Relaxed structures: R32 Ni3Se2(11-20) on I-42d ZnGeAs2(101)

3 cells of Ni3Se2(11-20) on 2 of ZnGeAs2(101), with [1-102] along [010]; the film is strained by −0.2% and −4.2% in the plane and +2.1% along its normal. The learned potential PET-MAD placed the film on the substrate, for up to three pairs of terminations. DFT then relaxed up to 6 Å on each side of the interface, with the rest of the substrate held and the rest of the film rigid, and the same atoms of each slab alone.

The interface (40 As, 20 Ge, 36 Ni, 24 Se and 20 Zn atoms), relaxed in r2SCAN+rVV10:
140
Lattice="5.655 0 0 0 12.5163 0 0 0 50.4" pbc="T T F"
As 1.782 1.781 7.099
Zn 0.07 0.329 7.616
Zn 0.447 3.404 8.328
As 1.59 5.558 8.464
As 4.089 11.472 8.553
Ge 2.817 0.983 9.154
As 1.464 9.242 9.566
Ge 0.309 7.188 9.662
As 4.263 2.873 9.824
Ge 2.864 4.763 10.405
Ge 5.639 11.012 10.418
As 1.414 0.39 11.085
As 4.168 6.7 11.135
Zn 2.746 8.642 11.633
Zn 0.025 2.287 11.713
As 1.433 4.185 12.322
As 4.24 10.441 12.336
Zn 0 6.064 12.96
Zn 2.828 12.322 12.96
As 4.241 1.691 13.594
As 1.414 7.95 13.594
Ge 2.828 3.574 14.221
Ge 0 9.832 14.221
As 4.238 5.458 14.852
As 1.41 11.716 14.852
Ge 0 1.083 15.482
Ge 2.828 7.342 15.482
As 1.414 2.966 16.11
As 4.241 9.224 16.11
Zn 0 4.851 16.743
Zn 2.828 11.109 16.743
As 4.245 0.477 17.374
As 1.417 6.735 17.374
Zn 2.828 2.361 18.005
Zn 0 8.619 18.005
As 4.241 4.247 18.638
As 1.414 10.505 18.638
Ge 2.828 6.129 19.266
Ge 0 12.387 19.266
As 1.41 1.754 19.896
As 4.238 8.013 19.896
Ge 0 3.638 20.527
Ge 2.828 9.897 20.527
As 1.414 5.521 21.154
As 4.241 11.779 21.154
Zn 2.828 1.148 21.788
Zn 0 7.406 21.788
As 4.245 3.032 22.419
As 1.417 9.29 22.419
Zn 2.828 4.916 23.05
Zn 0 11.174 23.05
As 1.414 0.543 23.683
As 4.241 6.801 23.683
Ge 0 2.426 24.311
Ge 2.828 8.684 24.311
As 1.41 4.309 24.941
As 4.238 10.568 24.941
Ge 0 6.194 25.572
Ge 2.828 12.452 25.572
As 4.241 1.818 26.2
As 1.414 8.076 26.2
Zn 2.82 3.669 26.81
Zn 0.028 9.992 26.795
As 4.253 5.537 27.406
As 1.351 11.896 27.452
Zn 3.046 7.557 27.837
Zn 0.031 1.256 28.381
As 4.224 9.439 28.661
As 1.553 3.132 28.837
Ge 0.146 5.056 29.198
Ge 2.691 11.278 29.389
As 1.567 6.916 29.588
Ge 5.473 8.311 30.499
As 5.26 1.002 31.036
Ge 2.472 2.871 31.114
As 0.787 10.435 31.097
Zn 2.882 0.311 31.27
As 4.98 5.088 31.505
Zn 2.538 5.842 31.481
As 3.297 9.289 31.734
Ni 4.527 2.939 32.332
Ni 4.476 7.211 32.355
Ni 4.609 11.277 32.403
Ni 1.137 1.687 32.667
Ni 2.348 3.913 33.212
Ni 0.884 5.994 33.272
Ni 1.155 10.237 33.364
Ni 2.428 8.105 33.457
Ni 2.513 12.273 33.537
Se 3.235 1.865 34.12
Se 0.22 3.873 34.129
Se 0.209 8.152 34.087
Se 0.28 12.339 34.122
Se 3.154 5.992 34.167
Se 3.315 10.269 34.283
Ni 1.704 2.861 35.57
Ni 1.654 7.041 35.597
Ni 1.683 11.247 35.682
Ni 3.822 1.858 36.407
Ni 5.243 3.896 36.398
Ni 3.797 6.011 36.431
Ni 5.215 8.08 36.39
Ni 5.231 12.278 36.407
Ni 3.818 10.196 36.499
Se 0.375 1.804 37.188
Se 3.035 3.954 37.191
Se 0.347 5.964 37.188
Se 3.018 8.117 37.199
Se 0.366 10.133 37.203
Se 3.038 12.331 37.218
Ni 4.532 2.886 38.657
Ni 4.532 7.058 38.657
Ni 4.532 11.23 38.657
Ni 0.993 1.851 39.458
Ni 2.415 3.921 39.459
Ni 0.993 6.023 39.458
Ni 2.415 8.094 39.459
Ni 0.993 10.195 39.458
Ni 2.415 12.266 39.459
Se 3.187 1.812 40.227
Se 0.22 3.962 40.228
Se 3.187 5.984 40.227
Se 0.22 8.134 40.228
Se 3.187 10.156 40.227
Se 0.22 12.306 40.228
Ni 1.705 2.888 41.702
Ni 1.705 7.06 41.702
Ni 1.705 11.232 41.702
Ni 3.828 1.835 42.496
Ni 5.236 3.943 42.502
Ni 3.828 6.007 42.496
Ni 5.236 8.115 42.502
Ni 3.828 10.179 42.496
Ni 5.236 12.287 42.502
Se 0.322 1.868 43.318
Se 3.088 3.91 43.319
Se 0.322 6.04 43.318
Se 3.088 8.082 43.319
Se 0.322 10.212 43.318
Se 3.088 12.254 43.319

The strained slab of R32 Ni3Se2(11-20) alone (36 Ni and 24 Se atoms), relaxed in r2SCAN+rVV10:
60
Lattice="5.655 0 0 0 12.5163 0 0 0 24" pbc="T T F"
Ni 4.534 2.9 6.733
Ni 4.534 7.072 6.733
Ni 4.534 11.244 6.733
Ni 0.992 1.875 7.412
Ni 2.424 3.923 7.412
Ni 0.992 6.047 7.413
Ni 2.424 8.095 7.412
Ni 0.992 10.22 7.413
Ni 2.424 12.267 7.413
Se 3.18 1.78 8.042
Se 0.236 4.017 8.042
Se 3.181 5.952 8.042
Se 0.236 8.189 8.041
Se 3.18 10.124 8.043
Se 0.236 12.361 8.041
Ni 1.709 2.899 9.606
Ni 1.709 7.071 9.606
Ni 1.709 11.243 9.606
Ni 3.829 1.856 10.337
Ni 5.243 3.94 10.336
Ni 3.83 6.028 10.337
Ni 5.243 8.112 10.336
Ni 3.83 10.2 10.337
Ni 5.243 12.285 10.336
Se 0.368 1.815 11.132
Se 3.05 3.981 11.133
Se 0.368 5.987 11.132
Se 3.05 8.153 11.133
Se 0.368 10.16 11.132
Se 3.05 12.325 11.133
Ni 4.537 2.897 12.583
Ni 4.537 7.069 12.583
Ni 4.537 11.241 12.583
Ni 0.998 1.862 13.384
Ni 2.42 3.933 13.385
Ni 0.998 6.034 13.384
Ni 2.42 8.105 13.385
Ni 0.998 10.207 13.384
Ni 2.42 12.277 13.385
Se 3.192 1.824 14.153
Se 0.225 3.974 14.154
Se 3.192 5.996 14.153
Se 0.225 8.146 14.154
Se 3.192 10.168 14.153
Se 0.225 12.318 14.154
Ni 1.71 2.9 15.628
Ni 1.71 7.072 15.628
Ni 1.71 11.244 15.628
Ni 3.833 1.846 16.422
Ni 5.241 3.954 16.428
Ni 3.833 6.019 16.422
Ni 5.241 8.127 16.428
Ni 3.833 10.191 16.422
Ni 5.241 12.299 16.428
Se 0.326 1.879 17.244
Se 3.093 3.922 17.244
Se 0.326 6.051 17.244
Se 3.093 8.094 17.244
Se 0.326 10.224 17.244
Se 3.093 12.266 17.244

The interface (40 As, 20 Ge, 36 Ni, 24 Se and 20 Zn atoms), relaxed in r2SCAN+rVV10:
140
Lattice="5.655 0 0 0 12.5163 0 0 0 50.4" pbc="T T F"
As 1.782 1.781 6.551
Zn 0.07 0.329 7.068
Zn 0.447 3.404 7.78
As 1.59 5.558 7.916
As 4.089 11.472 8.005
Ge 2.817 0.983 8.606
As 1.464 9.242 9.018
Ge 0.309 7.188 9.114
As 4.263 2.873 9.276
Ge 2.864 4.763 9.857
Ge 5.639 11.012 9.871
As 1.414 0.39 10.537
As 4.168 6.7 10.587
Zn 2.746 8.642 11.086
Zn 0.025 2.287 11.165
As 1.433 4.185 11.774
As 4.24 10.441 11.788
Zn 0 6.064 12.412
Zn 2.828 12.322 12.412
As 4.241 1.691 13.046
As 1.414 7.95 13.046
Ge 2.828 3.574 13.673
Ge 0 9.832 13.673
As 4.238 5.458 14.304
As 1.41 11.716 14.304
Ge 0 1.083 14.934
Ge 2.828 7.342 14.934
As 1.414 2.966 15.562
As 4.241 9.224 15.562
Zn 0 4.851 16.196
Zn 2.828 11.109 16.196
As 4.245 0.477 16.826
As 1.417 6.735 16.826
Zn 2.828 2.361 17.457
Zn 0 8.619 17.457
As 4.241 4.247 18.091
As 1.414 10.505 18.091
Ge 2.828 6.129 18.718
Ge 0 12.387 18.718
As 1.41 1.754 19.349
As 4.238 8.013 19.349
Ge 0 3.638 19.979
Ge 2.828 9.897 19.979
As 1.414 5.521 20.607
As 4.241 11.779 20.607
Zn 2.828 1.148 21.241
Zn 0 7.406 21.241
As 4.245 3.032 21.871
As 1.417 9.29 21.871
Zn 2.828 4.916 22.502
Zn 0 11.174 22.502
As 1.414 0.543 23.136
As 4.241 6.801 23.136
Ge 0 2.426 23.763
Ge 2.828 8.684 23.763
As 1.41 4.309 24.394
As 4.238 10.568 24.394
Ge 0 6.194 25.024
Ge 2.828 12.452 25.024
As 4.241 1.818 25.652
As 1.414 8.076 25.652
Zn 0.095 10.06 26.216
Zn 2.763 3.642 26.306
As 4.225 5.513 26.863
As 1.421 11.97 26.964
Zn 2.901 7.427 27.447
Zn 5.557 1.281 27.719
As 4.132 9.473 27.935
As 1.461 3.07 28.301
Ge 5.586 4.902 28.777
Ge 2.898 11.405 28.845
As 1.347 6.839 29.214
Ge 0.073 8.866 29.626
As 4.263 0.691 29.818
Ge 2.541 2.419 30.456
As 1.042 10.981 30.506
As 4.186 4.288 30.7
Zn 2.683 6.11 31.046
As 4.138 8.076 31.139
Zn 3.066 10.054 31.677
Ni 5.466 0.137 31.825
Ni 1.249 2.29 32.476
Ni 5.377 4.322 32.685
Ni 1.103 10.663 32.814
Ni 1.094 6.488 32.875
Ni 5.246 8.51 33.084
Se 4.709 2.115 33.272
Se 1.91 0.273 33.407
Se 1.903 4.392 33.427
Se 4.602 10.778 33.548
Se 4.552 6.35 33.605
Se 1.847 8.533 33.594
Ni 0.472 1.297 34.874
Ni 0.45 5.371 35.01
Ni 0.444 9.677 35.053
Ni 2.563 0.283 35.73
Ni 4.016 2.312 35.654
Ni 2.594 4.419 35.716
Ni 4.012 6.493 35.828
Ni 2.575 8.609 35.803
Ni 3.976 10.713 35.785
Se 4.78 0.26 36.516
Se 1.819 2.373 36.511
Se 4.761 4.332 36.559
Se 1.793 6.522 36.551
Se 4.772 8.566 36.574
Se 1.798 10.763 36.57
Ni 3.286 1.299 38.007
Ni 3.286 5.471 38.007
Ni 3.286 9.643 38.007
Ni 5.403 0.266 38.807
Ni 1.17 2.333 38.809
Ni 5.403 4.438 38.807
Ni 1.17 6.505 38.809
Ni 5.403 8.611 38.807
Ni 1.17 10.678 38.809
Se 1.947 0.218 39.569
Se 4.624 2.383 39.569
Se 1.947 4.39 39.569
Se 4.624 6.555 39.569
Se 1.947 8.562 39.569
Se 4.624 10.727 39.569
Ni 0.46 1.302 41.048
Ni 0.46 5.474 41.048
Ni 0.46 9.646 41.048
Ni 2.585 0.258 41.797
Ni 3.992 2.345 41.801
Ni 2.585 4.43 41.797
Ni 3.992 6.517 41.801
Ni 2.585 8.602 41.797
Ni 3.992 10.689 41.801
Se 4.776 0.221 42.636
Se 1.799 2.384 42.636
Se 4.776 4.393 42.636
Se 1.799 6.556 42.636
Se 4.776 8.565 42.636
Se 1.799 10.728 42.636
Ni 3.286 1.297 43.899
Ni 3.286 5.469 43.899
Ni 3.286 9.641 43.899

The strained slab of R32 Ni3Se2(11-20) alone (36 Ni and 24 Se atoms), relaxed in r2SCAN+rVV10:
60
Lattice="5.655 0 0 0 12.5163 0 0 0 24" pbc="T T F"
Ni 5.345 0.248 6.532
Ni 1.12 2.397 6.532
Ni 5.345 4.42 6.533
Ni 1.12 6.569 6.532
Ni 5.345 8.592 6.533
Ni 1.12 10.741 6.533
Se 1.934 0.307 6.97
Se 4.531 2.338 6.969
Se 1.934 4.479 6.97
Se 4.531 6.51 6.969
Se 1.934 8.651 6.971
Se 4.531 10.682 6.969
Ni 0.406 1.322 8.601
Ni 0.406 5.495 8.601
Ni 0.406 9.667 8.601
Ni 2.533 0.289 9.284
Ni 3.936 2.355 9.284
Ni 2.533 4.462 9.284
Ni 3.936 6.528 9.284
Ni 2.533 8.634 9.284
Ni 3.936 10.7 9.284
Se 4.717 0.226 10.104
Se 1.752 2.418 10.105
Se 4.717 4.398 10.104
Se 1.752 6.59 10.105
Se 4.717 8.57 10.104
Se 1.752 10.762 10.105
Ni 3.235 1.322 11.555
Ni 3.235 5.494 11.555
Ni 3.235 9.666 11.555
Ni 5.352 0.289 12.355
Ni 1.119 2.356 12.356
Ni 5.352 4.461 12.355
Ni 1.119 6.528 12.356
Ni 5.352 8.633 12.355
Ni 1.119 10.7 12.356
Se 1.896 0.24 13.116
Se 4.573 2.405 13.117
Se 1.896 4.413 13.116
Se 4.573 6.578 13.117
Se 1.896 8.585 13.116
Se 4.573 10.75 13.117
Ni 0.409 1.324 14.595
Ni 0.409 5.496 14.595
Ni 0.409 9.668 14.595
Ni 2.534 0.281 15.345
Ni 3.941 2.367 15.348
Ni 2.534 4.453 15.345
Ni 3.941 6.539 15.348
Ni 2.534 8.625 15.345
Ni 3.941 10.711 15.348
Se 4.725 0.243 16.183
Se 1.748 2.407 16.183
Se 4.725 4.415 16.183
Se 1.748 6.579 16.183
Se 4.725 8.587 16.183
Se 1.748 10.751 16.183
Ni 3.235 1.32 17.446
Ni 3.235 5.492 17.446
Ni 3.235 9.664 17.446
